Relaxed surfaces of AuAgAl2O4 (P2/m)

Miller indices refer to the conventional cell with roughly a = 5.0 Å, b = 2.9 Å, c = 6.3 Å, beta = 105.2°. A slab's termination, or an adsorbate's site, needn't be the most stable one. Unless it was free, the lattice is the bulk crystal's, which may come from another functional.

A (100) slab (3 Ag, 6 Al, 3 Au and 12 O atoms), relaxed in r2SCAN with the first 8 atoms held:
24
Lattice="2.8907 0 0 0 6.3437 0 0 0 27.5963" pbc="T T F"
O 0 3.303 12.031
Au 0 1.296 12.565
Al 1.445 4.468 12.565
O 0 5.633 13.1
O 1.445 4.015 14.396
Ag 1.445 1.944 14.981
Al 0 5.116 14.981
O 1.445 6.218 15.565
O 0 1.974 7.263
Au 0 6.275 7.643
Al 1.445 2.941 7.848
O 0 4.237 8.159
O 1.445 2.694 9.648
Ag 1.445 0.604 10.116
Al 0 3.811 10.161
O 1.445 4.906 10.717
O 0 4.619 16.884
Au 0 2.626 17.398
Al 1.445 5.765 17.401
O 0 0.607 17.863
O 1.445 5.389 19.3
Al 0 0.326 19.701
Ag 1.445 3.326 19.907
O 1.445 1.245 20.317

A (11-1) slab (5 Ag, 10 Al, 5 Au and 20 O atoms), relaxed in r2SCAN:
40
Lattice="5.777 0 0 -2.8699 6.3531 0 0 0 25.1658" pbc="T T F"
O 2.893 2.049 7.248
O 0.013 1.911 7.305
Ag 0.023 6.276 7.622
Au 2.923 6.253 7.696
Al 1.446 2.926 7.887
Al 4.347 2.918 7.867
O -0.003 4.163 8.206
O 2.915 4.259 8.258
O 4.332 2.626 9.696
O 1.461 2.707 9.706
Ag 1.448 0.609 10.142
Au 4.329 0.615 10.169
Al 0.006 3.822 10.179
Al 2.897 3.83 10.172
O -1.446 4.908 10.703
O 1.459 4.983 10.697
O 2.883 3.33 12.046
O 0.018 3.406 12.048
Ag -0.004 1.324 12.583
Au 2.884 1.324 12.583
Al -1.439 4.5 12.583
Al 1.449 4.5 12.583
O 2.881 5.595 13.118
O 0.015 5.67 13.119
O 1.439 4.017 14.469
O -1.433 4.093 14.463
Au 1.439 2.033 14.997
Ag 4.32 2.039 15.023
Al 0.001 5.171 14.994
Al 2.892 5.178 14.987
O 1.436 0.021 15.469
O 1.438 6.293 15.46
O -0.016 4.742 16.908
O 2.901 4.838 16.959
Al -1.449 6.082 17.298
Al 1.452 6.075 17.279
Au -0.025 2.748 17.47
Ag 2.875 2.725 17.544
O 2.876 0.598 17.918
O -0.022 0.736 17.861
